Relaxed structures from a DFT study of interstitial O in a stack of amorphous HfO2 between TiN(001) electrodes with 5.2 more O per nm²

They can include metastable forms and reference structures, such as a clean host or a free molecule. Learned potentials proposed many of the starting structures, and made any amorphous part.

A periodic cell (Hf53N65O119Ti65), relaxed in r2SCAN:
302
Lattice="10.79 0 0 0 10.79 0 0.7237 -0.3621 28.615" pbc="T T T"
Ti 10.075 3.134 0.046
N 2.091 10.215 0.024
Ti 4.332 10.674 0.025
N 3.883 1.914 0.126
N 9.669 5.214 0.084
N 2.994 6.074 0.105
N 7.197 6.883 0.123
Ti 2.48 8.169 0.056
N 8.849 9.371 0.116
N 6.335 0.26 0.203
N 10.456 1.091 0.223
N 7.978 2.731 0.225
N 1.35 3.544 0.195
N 5.533 4.404 0.176
N 0.507 7.716 0.159
N 4.753 8.577 0.166
Ti 6.378 0.275 2.232
N 8.411 0.656 2.214
Ti 10.444 1.036 2.237
N 1.769 1.487 2.183
Ti 3.892 1.913 2.225
N 5.928 2.319 2.216
Ti 7.965 2.721 2.232
N 10.066 3.15 2.198
Ti 1.369 3.545 2.25
N 3.439 3.983 2.173
Ti 5.525 4.378 2.224
N 7.594 4.811 2.193
Ti 9.656 5.242 2.245
N 0.938 5.64 2.189
Ti 3.005 6.056 2.219
N 5.101 6.48 2.184
Ti 7.204 6.888 2.233
N 9.24 7.302 2.191
Ti 0.478 7.747 2.217
N 2.591 8.147 2.16
Ti 4.707 8.563 2.202
N 6.773 8.968 2.189
Ti 8.857 9.382 2.216
N 0.099 9.796 2.244
Ti 2.118 10.219 2.208
N 4.255 10.626 2.172
Ti 1.769 1.486 4.316
N 3.848 1.904 4.333
Ti 10.067 3.141 4.318
N 1.358 3.565 4.346
Ti 3.438 3.972 4.306
N 5.509 4.388 4.329
Ti 7.588 4.802 4.336
N 9.658 5.227 4.329
Ti 0.936 5.639 4.317
N 3.016 6.053 4.31
Ti 5.092 6.471 4.333
N 7.171 6.888 4.313
N 0.522 7.721 4.332
Ti 2.605 8.143 4.312
N 4.676 8.552 4.313
Ti 6.747 8.971 4.333
N 8.824 9.381 4.337
N 2.183 10.212 4.316
Ti 4.256 10.628 4.293
N 6.337 0.247 4.352
Ti 8.411 0.662 4.368
N 10.482 1.076 4.352
Ti 5.927 2.311 4.356
N 7.995 2.73 4.35
Ti 9.243 7.309 4.356
Ti 10.891 9.804 4.377
Ti 1.366 3.553 6.436
Ti 5.509 4.34 6.425
Ti 9.672 5.199 6.433
Ti 2.994 6.02 6.405
N 5.09 6.46 6.439
Ti 7.182 6.891 6.403
Ti 0.523 7.726 6.44
Ti 4.673 8.585 6.411
Ti 2.213 10.239 6.437
N 4.26 10.625 6.44
Ti 6.307 0.25 6.473
N 8.406 0.661 6.502
Ti 10.494 1.101 6.457
N 1.773 1.498 6.482
Ti 3.84 1.897 6.463
N 5.921 2.305 6.495
Ti 8.005 2.712 6.461
N 10.076 3.149 6.466
N 3.435 3.967 6.463
N 7.585 4.802 6.471
N 0.938 5.638 6.468
N 9.243 7.312 6.489
N 2.599 8.135 6.46
N 6.736 8.965 6.49
Ti 8.79 9.405 6.453
N 10.902 9.803 6.501
N 2.996 6.018 8.446
N 10.522 1.094 8.524
N 3.824 1.909 8.503
N 7.986 2.735 8.513
N 5.546 4.351 8.513
N 9.637 5.233 8.477
Ti 5.104 6.421 8.516
N 7.171 6.878 8.452
N 0.537 7.748 8.54
N 4.642 8.54 8.508
N 8.787 9.38 8.549
N 2.207 10.227 8.496
N 6.318 0.232 8.578
N 1.378 3.567 8.553
Ti 9.192 7.346 8.645
Ti 2.645 8.129 8.617
Ti 7.624 4.815 8.681
Ti 0.953 5.621 8.725
Ti 10.936 9.836 8.657
Ti 8.415 0.65 8.825
Ti 1.765 1.518 8.836
Ti 5.934 2.3 8.815
Ti 6.659 8.922 8.78
Ti 10.065 3.149 8.883
Ti 3.416 3.969 8.859
Ti 4.227 -0.102 9.009
O 5.043 6.139 10.348
O 0.673 5.79 10.498
O 2.647 7.971 10.495
O 0.273 9.792 10.522
O 8.636 0.805 10.556
O 5.699 2.418 10.603
O 9.969 3.41 10.589
O 3.69 3.842 10.642
O 7.63 4.9 10.575
O 9.32 7.358 10.559
O 6.379 8.528 10.586
O 4.148 0.197 10.71
O 1.857 1.47 10.712
Hf 5.763 4.418 11.307
Hf 0.637 7.837 11.283
Hf 9.622 5.233 11.592
Hf 4.362 7.581 11.605
Hf 3.756 1.994 11.949
Hf 7.926 8.411 11.916
Hf 0.991 0.189 12.079
O 7.338 10.361 12.384
Hf 8.437 1.295 12.483
O 7.31 2.876 12.553
O 5.486 6.084 12.716
O 10.881 6.568 12.716
O 9.718 8.915 12.674
O 1.587 9.109 12.655
O 8.293 6.468 12.817
O 2.969 6.78 12.851
O 10.451 1.376 12.982
O 2.395 3.414 13.013
O 4.852 3.623 13.014
O 4.522 8.984 12.987
O 2.552 0.805 13.171
O 10 4.165 13.174
O 4.986 1.118 13.538
O 6.993 8.267 13.745
Hf 3.364 5.104 13.886
Hf 6.092 10.103 14.021
Hf 0.662 3.235 14.088
Hf 9.71 7.463 14.134
Hf 2.801 8.615 14.256
Hf 6.295 2.744 14.391
Hf 6.62 6.292 14.439
O 7.529 1.04 14.458
O 7.365 4.447 14.705
O 1.605 4.902 14.954
O 0.767 7.816 14.981
Hf 3.324 0.92 15.196
O 4.887 5.252 15.214
O 4.375 9.846 15.248
O 1.868 10.086 15.312
O 3.155 7.012 15.489
O 9.214 8.901 15.492
O 1.72 2.089 15.568
O 8.539 6.45 15.566
O 4.812 2.313 15.83
O 10.138 3.223 15.759
O 10.104 0.604 15.862
O 6.821 9.926 16.009
O 6.159 7.325 16.198
Hf 8.709 4.457 16.336
Hf 10.96 9.515 16.331
O 7.391 2.668 16.433
Hf 8.207 0.694 16.525
Hf 1.306 6.429 16.471
Hf 4.483 6.422 17.048
Hf 7.88 8.207 17.047
Hf 11.168 1.96 17.118
O 10.494 5.376 17.111
O 3.56 0.445 17.217
Hf 5.078 9.807 17.309
O 11.136 7.872 17.546
Hf 5.675 2.665 17.684
O 6.051 4.803 17.745
O 3.967 8.263 17.683
O 8.985 9.884 17.767
O 0.787 0.031 17.861
O 6.449 0.739 17.919
O 4.602 4.447 17.906
O 2.585 5.973 17.925
O 9.362 1.679 18.123
O 8.415 4.357 18.323
O 8.229 6.739 18.344
O 6.491 8.835 18.496
O 1.741 2.225 18.598
Hf 10.028 5.947 19.008
Hf 2.664 0.427 19.062
O 4.537 1.96 19.275
O 10.686 3.963 19.412
O 4.964 6.485 19.362
Hf 10.083 10.503 19.439
O 4.551 10.213 19.46
O 6.811 2.833 19.61
Hf 6.957 5.579 19.674
Hf 8.883 2.877 19.828
O 9.684 8.435 19.935
Hf 6.277 0.654 20.009
Hf 2.926 6.125 20.005
O 1.328 9.912 19.996
O 0.914 6.554 20.074
O 2.945 4.121 20.18
O 8.317 0.674 20.337
Hf 5.257 8.363 20.27
O 10.586 1.536 20.475
Hf 1.26 2.993 20.566
O 8.747 5.142 20.619
O 7.175 7.338 20.639
O 3.084 8.018 20.791
O 2.639 1.38 20.875
Hf 4.484 3.048 21.017
Hf 0.785 8.342 21.109
O 5.699 4.665 21.326
O 6.431 9.766 21.291
O 10.19 9.953 21.621
Hf 8.517 8.545 21.671
O 5.546 1.45 21.772
O 8.912 2.926 21.938
O 0.623 4.298 22.045
O 3.014 5.917 22.155
O 9.891 7.207 22.223
O 5.236 7.418 22.166
Hf 9.586 1.011 22.366
O 3.876 10.011 22.41
O 3.144 2.987 22.627
Hf 9.464 5.017 22.653
Hf 2.736 0.839 22.872
O 0.71 1.439 23.011
O 1.432 8.39 23.04
O 8.158 10.347 22.967
Hf 3.491 7.861 23.077
Hf 5.799 -0.15 23.18
Hf 5.87 5.607 23.173
O 7.737 5.958 23.196
Hf 2.04 4.734 23.466
O 6.416 3.766 24.243
O 10.913 5.737 24.185
O 4.243 1.121 24.252
O 6.835 1.128 24.421
O 9.307 3.893 24.407
O 3.965 4.547 24.422
O 6.59 9.201 24.448
O 9.446 1.207 24.538
O 1.863 -0.029 24.566
O 2.419 6.622 24.621
O 4.974 6.82 24.577
O 9.65 8.858 24.613
Hf 11.212 7.725 24.732
O 4.045 9.098 24.681
O 1.244 3.363 24.86
Hf 4.86 2.832 25.093
Hf 8.306 10.197 25.131
Hf 11.408 1.474 25.211
Hf 7.921 2.645 25.243
Hf 10.507 4.618 25.947
Hf 5.59 8.28 25.949
Hf 3.673 5.793 26.078
Hf 2.955 9.943 26.094
O 1.224 8.843 26.349
O 6.222 2.537 26.561
O 10.169 6.67 26.561
O 10.219 -0.196 26.739
O 2.259 1.054 26.746
O 8.484 4.217 26.729
O 7.508 8.823 26.731
O 8.072 1.005 26.752
O 10.638 2.681 26.8
O 4.02 3.779 26.761
O 1.691 5.254 26.759
O 5.689 6.258 26.798
O 3.591 7.817 26.814
O 4.947 10.154 26.791
Ti 11.344 9.559 28.028
Ti 9.123 0.397 28.228
Ti 6.721 1.912 28.224
Ti 10.001 6.882 28.362
Ti 8.285 4.435 28.517
Ti 2.447 1.151 28.582
Ti 4.177 3.578 28.596
Ti 1.673 5.243 28.592
Ti 5.878 6.12 28.591
Ti 7.53 8.617 28.553

A periodic cell (Hf53N65O119Ti65), relaxed in r2SCAN:
302
Lattice="10.79 0 0 0 10.79 0 0.7237 -0.3621 28.615" pbc="T T T"
Ti 10.069 3.132 0.046
N 2.085 10.214 0.024
Ti 4.325 10.672 0.025
N 3.878 1.913 0.127
N 9.665 5.212 0.084
N 2.989 6.072 0.109
N 7.192 6.882 0.125
Ti 2.475 8.163 0.059
N 8.842 9.37 0.118
N 6.33 0.258 0.204
N 10.452 1.091 0.225
N 7.973 2.728 0.225
N 1.346 3.543 0.194
N 5.529 4.405 0.18
N 0.503 7.713 0.162
N 4.747 8.576 0.165
Ti 6.374 0.273 2.232
N 8.406 0.656 2.216
Ti 10.44 1.036 2.238
N 1.765 1.486 2.183
Ti 3.888 1.912 2.224
N 5.924 2.318 2.213
Ti 7.962 2.72 2.232
N 10.062 3.15 2.198
N 3.435 3.982 2.173
Ti 5.521 4.378 2.226
N 7.59 4.811 2.194
Ti 9.652 5.242 2.245
N 0.934 5.64 2.189
Ti 3.001 6.055 2.22
N 5.097 6.48 2.185
Ti 7.2 6.889 2.234
N 9.236 7.302 2.191
Ti 0.473 7.746 2.218
N 2.587 8.147 2.162
Ti 4.703 8.562 2.203
N 6.768 8.968 2.19
Ti 8.852 9.383 2.217
N 0.094 9.796 2.243
Ti 2.113 10.218 2.207
N 4.25 10.626 2.172
Ti 1.365 3.545 2.25
Ti 1.766 1.486 4.314
N 3.845 1.904 4.333
Ti 10.063 3.141 4.318
N 1.354 3.565 4.344
Ti 3.435 3.971 4.305
N 5.506 4.388 4.329
Ti 7.585 4.802 4.336
N 9.654 5.227 4.328
Ti 0.933 5.639 4.317
N 3.013 6.054 4.308
Ti 5.089 6.471 4.333
N 7.168 6.889 4.313
N 0.519 7.721 4.332
Ti 2.603 8.144 4.311
N 4.673 8.553 4.313
Ti 6.744 8.972 4.334
N 8.821 9.382 4.337
N 2.18 10.212 4.316
Ti 4.252 10.629 4.292
N 6.334 0.248 4.352
Ti 8.407 0.662 4.368
N 10.479 1.076 4.352
Ti 5.924 2.311 4.355
N 7.991 2.73 4.35
Ti 9.239 7.311 4.356
Ti 10.889 9.805 4.378
Ti 1.364 3.552 6.433
Ti 5.508 4.338 6.424
Ti 9.669 5.201 6.431
Ti 2.989 6.023 6.401
N 5.089 6.462 6.433
Ti 7.182 6.894 6.401
Ti 0.521 7.729 6.439
Ti 4.672 8.591 6.41
Ti 2.212 10.242 6.438
N 4.258 10.627 6.439
Ti 6.305 0.253 6.476
N 8.404 0.663 6.502
Ti 10.492 1.102 6.456
N 1.771 1.499 6.478
Ti 3.839 1.896 6.463
N 5.919 2.306 6.494
Ti 8.002 2.712 6.461
N 10.074 3.15 6.465
N 3.433 3.968 6.461
N 7.583 4.804 6.471
N 0.935 5.639 6.464
N 9.241 7.315 6.489
N 2.598 8.138 6.459
N 6.735 8.967 6.492
Ti 8.787 9.408 6.454
N 10.901 9.805 6.501
N 2.99 6.02 8.434
N 10.52 1.095 8.524
N 3.823 1.91 8.503
N 7.984 2.737 8.514
N 1.375 3.567 8.547
N 5.546 4.351 8.515
N 9.634 5.237 8.473
Ti 5.102 6.425 8.498
N 7.168 6.882 8.452
N 0.541 7.751 8.542
N 4.645 8.544 8.51
N 2.208 10.231 8.498
N 6.317 0.235 8.583
Ti 9.19 7.351 8.647
Ti 2.65 8.13 8.619
N 8.787 9.384 8.55
Ti 7.626 4.82 8.676
Ti 0.954 5.623 8.711
Ti 10.937 9.84 8.651
Ti 8.415 0.652 8.83
Ti 1.76 1.52 8.848
Ti 5.935 2.305 8.826
Ti 3.41 3.968 8.85
Ti 6.657 8.922 8.783
Ti 10.063 3.15 8.877
Ti 4.227 -0.09 9.023
O 4.998 6.137 10.323
O 0.677 5.784 10.485
O 2.668 7.961 10.493
O 0.281 9.791 10.517
O 8.637 0.808 10.562
O 5.702 2.433 10.61
O 9.964 3.413 10.579
O 3.664 3.829 10.634
O 7.633 4.915 10.57
O 9.329 7.372 10.557
O 6.388 8.526 10.6
O 4.156 0.225 10.721
O 1.842 1.475 10.715
Hf 5.753 4.458 11.277
Hf 0.657 7.835 11.258
Hf 9.633 5.242 11.581
Hf 4.413 7.6 11.595
Hf 7.949 8.439 11.933
Hf 3.743 2.037 11.963
Hf 0.987 0.168 12.084
O 7.336 10.391 12.397
Hf 8.451 1.308 12.492
O 7.317 2.899 12.561
O 5.602 6.14 12.649
O 1.615 9.084 12.644
O 10.915 6.568 12.696
O 9.745 8.938 12.684
O 8.339 6.505 12.823
O 3.043 6.758 12.864
O 10.452 1.358 12.985
O 4.862 3.668 12.986
O 4.538 9.006 12.98
O 2.566 0.792 13.137
O 2.407 3.41 13.059
O 10.001 4.155 13.147
O 4.965 1.174 13.677
O 7.016 8.31 13.755
Hf 3.363 5.113 13.961
Hf 6.09 10.133 14.038
Hf 0.655 3.272 14.118
Hf 9.772 7.468 14.137
Hf 2.828 8.557 14.246
Hf 6.346 2.845 14.358
Hf 6.682 6.329 14.407
O 7.528 1.092 14.462
O 7.466 4.492 14.661
O 1.581 4.917 14.978
O 0.817 7.782 14.983
Hf 3.243 0.865 15.168
O 5 5.251 15.159
O 4.363 9.811 15.248
O 1.855 10.075 15.244
O 1.646 2.039 15.541
O 3.206 6.934 15.473
O 9.252 8.894 15.507
O 8.582 6.483 15.564
O 4.608 2.495 15.75
O 10.131 3.297 15.797
O 10.071 0.648 15.877
O 6.821 9.959 16.011
O 6.201 7.33 16.186
Hf 10.979 9.553 16.312
O 7.309 2.738 16.401
Hf 8.706 4.531 16.374
Hf 8.175 0.75 16.54
Hf 1.374 6.455 16.547
O 3.941 3.33 16.781
Hf 11.145 2.002 17.14
Hf 4.588 6.351 17.068
Hf 7.894 8.218 17.058
O 3.553 0.443 17.188
O 10.512 5.467 17.172
Hf 5.073 9.807 17.306
O 0.57 7.997 17.541
O 4.027 8.21 17.658
O 0.779 0.068 17.849
Hf 5.67 2.836 17.763
O 8.977 9.906 17.764
O 6.428 0.82 17.907
O 5.92 4.861 17.85
O 2.736 5.825 17.903
O 9.341 1.701 18.131
O 8.451 4.324 18.348
O 8.23 6.709 18.317
O 6.503 8.861 18.496
O 1.719 2.229 18.631
Hf 2.647 0.44 19.038
Hf 9.991 5.899 19.089
O 4.543 2.01 19.301
O 4.927 6.476 19.4
O 4.541 10.223 19.434
Hf 10.074 10.508 19.429
O 10.696 3.945 19.455
Hf 6.903 5.511 19.615
O 6.793 2.914 19.651
Hf 8.887 2.877 19.861
O 9.684 8.413 19.895
Hf 6.258 0.672 19.982
Hf 2.931 6.114 20.016
O 0.929 6.556 20.019
O 1.313 9.919 19.977
O 2.967 4.11 20.155
O 8.298 0.702 20.331
Hf 5.259 8.362 20.265
O 10.58 1.53 20.489
Hf 1.285 2.968 20.615
O 8.706 5.101 20.635
O 7.156 7.32 20.606
O 3.068 8.025 20.793
O 2.645 1.337 20.876
Hf 4.48 3.055 21.055
Hf 0.786 8.339 21.082
O 6.423 9.778 21.264
O 5.675 4.674 21.355
Hf 8.502 8.495 21.63
O 10.162 9.933 21.593
O 5.551 1.454 21.771
O 8.904 2.91 21.973
O 0.601 4.314 22.047
O 3 5.915 22.151
O 9.895 7.17 22.158
O 5.233 7.433 22.172
Hf 9.571 0.989 22.366
O 3.885 10.002 22.419
O 3.043 2.994 22.578
Hf 9.448 5.004 22.659
Hf 2.724 0.818 22.875
O 0.698 1.422 23.008
O 1.413 8.386 23.028
O 8.138 10.328 22.964
Hf 3.479 7.863 23.071
Hf 5.814 -0.144 23.154
Hf 5.882 5.627 23.175
O 7.745 5.998 23.205
Hf 2.017 4.738 23.47
O 4.231 1.154 24.224
O 10.894 5.746 24.191
O 6.419 3.781 24.257
O 6.826 1.137 24.416
O 9.299 3.891 24.418
O 3.945 4.521 24.413
O 9.439 1.192 24.538
O 6.563 9.21 24.456
O 1.854 -0.036 24.573
O 2.41 6.618 24.619
O 4.96 6.811 24.581
O 9.641 8.843 24.604
Hf 11.214 7.726 24.739
O 4.013 9.083 24.692
O 1.222 3.363 24.858
Hf 4.872 2.832 25.106
Hf 8.296 10.182 25.125
Hf 11.398 1.471 25.212
Hf 7.923 2.637 25.247
Hf 10.497 4.619 25.953
Hf 5.574 8.279 25.951
Hf 3.667 5.785 26.072
Hf 2.942 9.935 26.106
O 1.215 8.835 26.358
O 6.23 2.534 26.573
O 10.163 6.671 26.568
O 10.223 -0.2 26.741
O 8.071 0.992 26.749
O 2.254 1.056 26.746
O 8.479 4.219 26.733
O 7.5 8.816 26.729
O 10.627 2.676 26.801
O 4.023 3.781 26.765
O 1.686 5.251 26.759
O 5.682 6.254 26.798
O 3.581 7.806 26.82
O 4.935 10.153 26.792
Ti 11.34 9.556 28.038
Ti 9.12 0.393 28.224
Ti 6.718 1.909 28.236
Ti 9.996 6.881 28.366
Ti 8.279 4.435 28.519
Ti 2.442 1.153 28.582
Ti 4.174 3.579 28.602
Ti 1.668 5.241 28.593
Ti 5.873 6.119 28.591
Ti 7.523 8.616 28.551

A periodic cell (Hf53N65O119Ti65), relaxed in r2SCAN:
302
Lattice="10.79 0 0 0 10.79 0 0.7237 -0.3621 28.615" pbc="T T T"
Ti 10.076 3.148 0.023
Ti 2.474 8.192 0.035
N 2.109 10.239 0.031
Ti 4.338 10.676 0.005
N 3.886 1.923 0.108
N 5.527 4.394 0.147
N 9.659 5.219 0.079
N 2.989 6.082 0.088
N 7.195 6.889 0.116
N 8.853 9.385 0.098
N 6.336 0.272 0.187
N 10.458 1.11 0.216
N 7.97 2.737 0.212
N 1.347 3.553 0.189
N 0.511 7.721 0.153
N 4.759 8.586 0.168
Ti 6.38 0.284 2.212
N 8.414 0.664 2.205
Ti 10.448 1.042 2.223
N 1.773 1.495 2.177
Ti 3.895 1.923 2.212
N 5.929 2.324 2.227
Ti 7.962 2.726 2.214
N 10.066 3.157 2.193
Ti 1.374 3.551 2.24
N 3.439 3.989 2.165
Ti 5.521 4.375 2.211
N 7.592 4.815 2.185
Ti 9.656 5.248 2.236
N 0.938 5.646 2.184
Ti 3.004 6.059 2.209
N 5.101 6.482 2.175
Ti 7.207 6.894 2.223
N 9.242 7.308 2.179
Ti 0.479 7.754 2.207
N 2.594 8.154 2.153
Ti 4.713 8.57 2.192
N 6.777 8.975 2.18
Ti 8.861 9.391 2.196
N 0.104 9.804 2.238
Ti 2.126 10.231 2.197
N 4.26 10.634 2.167
N 6.341 0.25 4.342
N 10.487 1.079 4.342
Ti 1.775 1.488 4.305
N 3.852 1.907 4.325
Ti 5.928 2.312 4.345
N 7.997 2.734 4.339
Ti 10.071 3.145 4.311
N 1.362 3.568 4.337
Ti 3.441 3.976 4.298
N 5.511 4.392 4.32
Ti 7.588 4.803 4.323
N 9.66 5.231 4.318
Ti 0.941 5.643 4.309
N 3.02 6.058 4.302
Ti 5.094 6.476 4.313
N 7.174 6.892 4.305
Ti 9.246 7.314 4.342
N 0.528 7.724 4.325
Ti 2.611 8.147 4.301
N 4.68 8.555 4.311
Ti 6.752 8.976 4.318
N 8.83 9.386 4.325
N 2.188 10.215 4.313
Ti 4.261 10.629 4.288
Ti 8.413 0.667 4.355
Ti 0.11 9.808 4.365
Ti 10.508 1.097 6.45
Ti 1.381 3.548 6.433
N 3.44 3.969 6.446
Ti 5.508 4.347 6.423
Ti 9.674 5.207 6.421
Ti 3.006 6.027 6.402
N 5.096 6.463 6.436
Ti 7.18 6.894 6.394
Ti 0.538 7.73 6.434
Ti 4.679 8.583 6.414
Ti 8.8 9.404 6.444
Ti 2.223 10.238 6.444
N 4.266 10.625 6.433
Ti 6.312 0.247 6.473
N 8.414 0.663 6.484
N 1.78 1.495 6.464
Ti 3.84 1.899 6.466
N 5.923 2.306 6.477
Ti 8.007 2.713 6.453
N 10.082 3.149 6.452
N 7.587 4.804 6.454
N 0.945 5.638 6.454
N 9.25 7.314 6.474
N 2.608 8.136 6.457
N 6.745 8.967 6.465
N 10.912 9.802 6.492
N 3.001 6.016 8.434
N 7.179 6.877 8.441
N 10.532 1.086 8.516
N 3.822 1.908 8.501
N 7.989 2.736 8.491
N 1.392 3.557 8.543
N 5.547 4.35 8.488
N 9.636 5.239 8.453
N 0.551 7.745 8.533
N 4.658 8.535 8.505
N 8.805 9.385 8.529
N 2.216 10.223 8.505
N 6.328 0.236 8.562
Ti 5.108 6.429 8.564
Ti 7.624 4.816 8.688
Ti 0.963 5.615 8.71
Ti 9.201 7.34 8.654
Ti 2.662 8.11 8.684
Ti 10.945 9.83 8.669
Ti 8.422 0.656 8.832
Ti 5.939 2.302 8.824
Ti 10.072 3.145 8.841
Ti 6.688 8.927 8.806
Ti 1.766 1.508 8.906
Ti 3.43 3.958 8.9
Ti 4.236 -0.105 9.026
O 4.997 6.107 10.343
O 8.609 0.841 10.55
O 9.976 3.402 10.529
O 0.673 5.757 10.463
O 9.33 7.361 10.538
O 2.668 7.882 10.523
O 0.287 9.775 10.517
O 5.709 2.41 10.577
O 7.647 4.899 10.555
O 6.513 8.576 10.558
O 4.151 0.211 10.707
O 1.816 1.423 10.746
O 3.675 3.797 10.662
Hf 0.633 7.803 11.28
Hf 5.799 4.397 11.393
Hf 9.612 5.22 11.583
Hf 4.345 7.416 11.801
Hf 3.729 1.982 12.045
Hf 7.98 8.429 11.98
Hf 0.978 0.095 12.146
O 7.411 10.401 12.421
Hf 8.421 1.389 12.487
O 7.211 2.946 12.521
O 5.774 6.13 12.6
O 10.918 6.492 12.674
O 9.81 8.868 12.676
O 1.613 9.004 12.658
O 8.385 6.494 12.844
O 10.424 1.305 12.981
O 9.837 3.989 13.048
O 4.542 8.961 13.001
O 4.812 3.665 13.059
O 3.099 6.615 13.071
O 2.577 0.671 13.181
O 2.393 3.246 13.158
O 4.983 1.147 13.558
O 7.008 8.313 13.762
Hf 6.103 10.132 14.028
Hf 0.528 3.216 14.08
Hf 3.28 4.894 14.231
Hf 9.834 7.397 14.18
Hf 2.821 8.626 14.338
O 7.543 1.13 14.447
Hf 6.288 2.819 14.436
Hf 6.724 6.335 14.462
O 7.453 4.447 14.691
O 1.185 5.011 14.69
O 5.071 5.383 15.082
O 0.831 7.762 15.064
Hf 3.292 0.932 15.232
O 4.395 9.875 15.271
O 1.852 10.084 15.364
O 1.675 2.09 15.541
O 9.26 8.861 15.476
O 8.612 6.434 15.578
O 10.051 3.134 15.733
O 3.199 7.227 15.672
O 4.75 2.397 15.827
O 10.12 0.546 15.883
O 6.859 9.963 15.989
O 3.049 4.797 16.26
O 6.2 7.328 16.271
O 7.333 2.697 16.446
Hf 8.709 4.452 16.373
Hf 10.965 9.421 16.416
Hf 8.22 0.737 16.521
Hf 1.432 6.205 16.455
Hf 7.907 8.216 17.048
Hf 11.166 1.924 17.097
O 10.539 5.256 17.129
Hf 4.46 6.263 17.076
O 3.557 0.443 17.234
Hf 5.107 9.812 17.318
O 11.032 7.707 17.601
Hf 5.61 2.729 17.687
O 9.042 9.891 17.749
O 5.746 4.719 17.838
O 0.812 0.022 17.887
O 6.441 0.786 17.896
O 4.207 8.218 17.941
O 9.363 1.697 18.125
O 2.58 6.183 18.149
O 8.355 4.326 18.328
O 8.215 6.714 18.308
O 6.613 8.975 18.538
O 1.736 2.246 18.589
Hf 10.073 6.075 18.941
Hf 2.693 0.474 19.106
O 4.495 2.029 19.26
O 10.664 4.027 19.419
Hf 10.102 10.526 19.439
O 4.935 6.374 19.468
O 4.562 10.266 19.471
Hf 6.915 5.491 19.575
O 6.802 2.803 19.654
Hf 8.877 2.912 19.833
O 9.699 8.429 19.897
Hf 6.322 0.624 19.971
O 1.361 9.958 20.035
Hf 2.913 6.135 20.104
Hf 5.266 8.324 20.125
O 0.871 6.544 20.205
O 8.341 0.645 20.335
O 2.98 4.114 20.324
O 10.586 1.569 20.478
Hf 1.228 3.055 20.491
O 8.714 5.126 20.61
O 7.147 7.296 20.569
O 3.049 8.032 20.85
O 2.648 1.479 20.94
Hf 4.54 2.999 21.077
Hf 0.777 8.372 21.121
O 5.723 4.628 21.341
O 6.427 9.713 21.262
Hf 8.469 8.533 21.574
O 10.182 9.96 21.59
O 5.593 1.37 21.76
O 8.891 2.921 21.948
O 0.647 4.275 22.083
O 9.825 7.227 22.225
O 5.236 7.454 22.154
Hf 9.578 1.008 22.346
O 3.037 5.92 22.264
O 3.851 10.024 22.416
Hf 9.431 5.044 22.593
Hf 2.736 0.829 22.907
O 3.502 2.822 22.901
O 8.163 10.309 22.944
O 0.698 1.44 23.028
Hf 5.8 -0.228 23.124
Hf 5.865 5.666 23.1
Hf 3.481 7.871 23.052
O 1.405 8.399 23.052
O 7.727 5.963 23.207
Hf 1.946 4.839 23.549
O 6.292 3.757 24.18
O 10.885 5.773 24.191
O 6.82 1.094 24.344
O 9.236 3.934 24.395
O 6.607 9.161 24.434
O 4.174 0.923 24.461
O 9.402 1.234 24.517
O 3.793 4.594 24.492
O 1.784 -0.055 24.567
O 4.961 6.785 24.588
O 2.377 6.698 24.682
Hf 11.22 7.767 24.748
O 9.675 8.913 24.664
O 4.065 9.063 24.665
Hf 4.68 2.83 24.939
O 1.172 3.375 24.857
Hf 7.805 2.661 25.145
Hf 8.283 10.213 25.09
Hf 11.351 1.468 25.187
Hf 10.436 4.612 25.92
Hf 5.597 8.262 25.922
Hf 3.014 10.029 26.021
Hf 3.658 5.819 26.1
O 1.256 8.904 26.367
O 6.125 2.498 26.467
O 10.152 6.678 26.568
O 10.209 -0.144 26.73
O 8.036 1.043 26.727
O 2.248 1.092 26.741
O 4.008 3.769 26.749
O 8.43 4.198 26.721
O 7.511 8.826 26.726
O 10.621 2.694 26.805
O 1.666 5.253 26.756
O 5.695 6.264 26.805
O 3.601 7.85 26.823
O 4.986 10.15 26.789
Ti 11.347 9.596 27.989
Ti 6.677 1.935 28.104
Ti 9.097 0.434 28.199
Ti 10 6.888 28.356
Ti 4.17 3.589 28.549
Ti 8.276 4.427 28.5
Ti 7.537 8.621 28.529
Ti 2.451 1.163 28.56
Ti 1.665 5.253 28.569
Ti 5.879 6.125 28.586
